Relaxed structures: Fm-3m KCl(100) on P42/m PdS(001)

4 cells of KCl(100) on 2 of PdS(001), with [01-1] along [110]; the film is strained by +3.3% and +3.3% in the plane and −0.7% along its normal. The learned potential PET-MAD placed the film on the substrate, for up to three pairs of terminations. DFT then relaxed up to 6 Å on each side of the interface, with the rest of the substrate held and the rest of the film rigid, and the same atoms of each slab alone.

The interface (24 Cl, 24 K, 56 Pd and 56 S atoms), relaxed in r2SCAN+rVV10:
160
Lattice="6.4478 6.4478 0 -6.4478 6.4478 0 0 0 53.76" pbc="T T F"
Pd -2.421 5.807 7.056
Pd 3.247 3.256 7.415
Pd -3.042 3.174 7.471
S -0.838 4.191 7.478
S 2.305 5.372 7.645
S 4.331 7.507 7.745
S -4.455 5.189 7.773
Pd 0.211 6.353 7.807
Pd -0.005 0.051 7.874
S -1.879 7.766 7.926
S 1.319 1.99 8.032
S 1.331 8.425 8.037
S -1.201 10.928 8.03
Pd 0.001 3.245 9.471
Pd 3.51 4.945 9.615
Pd 3.013 7.947 9.647
Pd 0.03 9.654 9.554
Pd -3.1 4.891 9.651
Pd -3.446 8.016 9.671
S -1.254 4.435 11.044
S 1.186 2.03 11.096
S 1.229 8.422 11.122
S -1.199 10.885 11.114
Pd -0.014 6.425 11.254
Pd -6.44 6.451 11.278
S -4.461 5.212 11.439
S 1.987 5.209 11.392
S -1.981 7.683 11.431
S 4.48 7.674 11.428
Pd -1.661 3.022 12.918
Pd 1.661 3.426 12.918
Pd -3.224 6.448 12.918
Pd 3.224 6.448 12.918
Pd -1.661 9.47 12.918
Pd 1.661 9.874 12.918
S -4.464 5.201 14.433
S 1.984 5.201 14.433
S -1.984 7.695 14.433
S 4.464 7.695 14.433
Pd 0 0 14.572
Pd 0 6.448 14.572
S 1.247 1.984 14.711
S -1.247 4.464 14.711
S 1.247 8.431 14.711
S -1.247 10.912 14.711
Pd 0 3.224 16.226
Pd -3.022 4.787 16.226
Pd 3.426 4.787 16.226
Pd -3.426 8.108 16.226
Pd 3.022 8.108 16.226
Pd 0 9.672 16.226
S 1.247 1.984 17.741
S -1.247 4.464 17.741
S 1.247 8.431 17.741
S -1.247 10.912 17.741
Pd 0 0 17.88
Pd 0 6.448 17.88
S -4.464 5.201 18.018
S 1.984 5.201 18.018
S -1.984 7.695 18.018
S 4.464 7.695 18.018
Pd -1.661 3.022 19.534
Pd 1.661 3.426 19.534
Pd -3.224 6.448 19.534
Pd 3.224 6.448 19.534
Pd -1.661 9.47 19.534
Pd 1.661 9.874 19.534
S -4.464 5.201 21.049
S 1.984 5.201 21.049
S -1.984 7.695 21.049
S 4.464 7.695 21.049
Pd 0 0 21.187
Pd 0 6.448 21.187
S 1.247 1.984 21.326
S -1.247 4.464 21.326
S 1.247 8.431 21.326
S -1.247 10.912 21.326
Pd 0 3.224 22.841
Pd -3.022 4.787 22.841
Pd 3.426 4.787 22.841
Pd -3.426 8.108 22.841
Pd 3.022 8.108 22.841
Pd 0 9.672 22.841
S 1.242 1.98 24.344
S -1.245 4.469 24.35
S 1.235 8.43 24.356
S -1.235 10.915 24.355
Pd -6.439 6.448 24.477
Pd -0.013 6.451 24.48
S 1.988 5.229 24.619
S 4.472 7.691 24.62
S -4.453 5.212 24.663
S -2.003 7.678 24.669
Pd -1.517 2.985 26.116
Pd 1.489 3.483 26.089
Pd 3.229 6.467 26.144
Pd -1.506 9.445 26.138
Pd 1.495 9.901 26.141
Pd -3.243 6.45 26.219
S 1.985 5.222 27.644
S -4.514 5.177 27.736
S -1.997 7.737 27.747
S 4.434 7.726 27.685
Pd 0.011 6.485 27.897
S 1.147 2.105 27.998
S -1.226 4.377 28.008
Pd 6.378 6.458 27.958
S 1.133 8.549 28.025
S -1.179 10.805 28.027
Pd 3.217 3.291 28.345
Pd 3.19 9.624 28.414
Pd 0.284 3.584 29.5
K -0.714 8.943 30.822
K -4.132 5.684 31.025
K 2.514 5.812 31.039
Cl 1.88 2.664 31.227
Cl -0.625 5.228 31.152
Cl 2.309 8.971 31.375
Cl -0.817 11.978 31.367
K -1.221 2.017 31.522
Cl -4.042 5.703 34.232
Cl -0.915 8.8 34.198
K 2.338 2.471 34.304
K -0.822 5.609 34.279
Cl 2.394 5.69 34.258
Cl -0.891 2.393 34.435
K 2.289 8.908 34.373
K -0.836 12.009 34.365
K -0.863 2.421 37.412
Cl 2.361 2.421 37.412
K -4.087 5.645 37.412
Cl -0.863 5.645 37.412
K 2.361 5.645 37.412
Cl 5.585 5.645 37.412
K -0.863 8.869 37.412
Cl 2.361 8.869 37.412
Cl -0.863 2.421 40.511
K 2.361 2.421 40.511
Cl -4.087 5.645 40.511
K -0.863 5.645 40.511
Cl 2.361 5.645 40.511
K 5.585 5.645 40.511
Cl -0.863 8.869 40.511
K 2.361 8.869 40.511
K -0.85 2.43 43.616
Cl 2.355 2.419 43.613
Cl -0.869 5.643 43.613
Cl 5.579 5.643 43.613
K -4.074 5.653 43.616
K 2.374 5.653 43.616
K -0.85 8.877 43.616
Cl 2.355 8.867 43.613
Cl -0.862 2.419 46.714
K 2.364 2.421 46.691
Cl -4.086 5.643 46.714
K -0.86 5.645 46.691
Cl 2.362 5.643 46.714
K 5.587 5.645 46.691
Cl -0.862 8.867 46.714
K 2.364 8.869 46.691

The strained slab of Fm-3m KCl(100) alone (24 Cl and 24 K atoms), relaxed in r2SCAN+rVV10:
48
Lattice="6.4478 6.4478 0 -6.4478 6.4478 0 0 0 28.8" pbc="T T F"
Cl -0.853 5.662 6.647
K -0.853 2.428 6.679
Cl 2.368 2.439 6.655
K -4.067 5.663 6.683
K 2.36 5.663 6.68
Cl 5.591 5.662 6.653
K -0.849 8.9 6.683
Cl 2.373 8.882 6.651
Cl -0.852 2.423 9.748
K 2.378 2.418 9.743
K -0.849 5.637 9.744
Cl 2.372 5.648 9.744
K 5.601 5.65 9.745
Cl -0.855 8.868 9.748
K 2.373 8.864 9.748
Cl -4.076 5.647 9.754
K -0.855 2.426 12.852
Cl 2.369 2.426 12.852
K -4.079 5.65 12.852
Cl -0.855 5.65 12.852
K 2.369 5.65 12.852
Cl 5.593 5.65 12.852
K -0.855 8.874 12.852
Cl 2.369 8.874 12.852
Cl -0.855 2.426 15.95
K 2.369 2.426 15.95
Cl -4.079 5.65 15.95
K -0.855 5.65 15.95
Cl 2.369 5.65 15.95
K 5.593 5.65 15.95
Cl -0.855 8.874 15.95
K 2.369 8.874 15.95
K -0.843 2.434 19.056
Cl 2.363 2.424 19.053
Cl -0.861 5.648 19.053
Cl 5.587 5.648 19.053
K -4.066 5.658 19.056
K 2.381 5.658 19.056
K -0.843 8.882 19.056
Cl 2.363 8.871 19.053
K 2.371 2.426 22.131
K -0.853 5.65 22.131
K 5.595 5.65 22.131
K 2.371 8.874 22.131
Cl -0.854 2.424 22.153
Cl -4.078 5.647 22.153
Cl 2.37 5.647 22.153
Cl -0.854 8.871 22.153
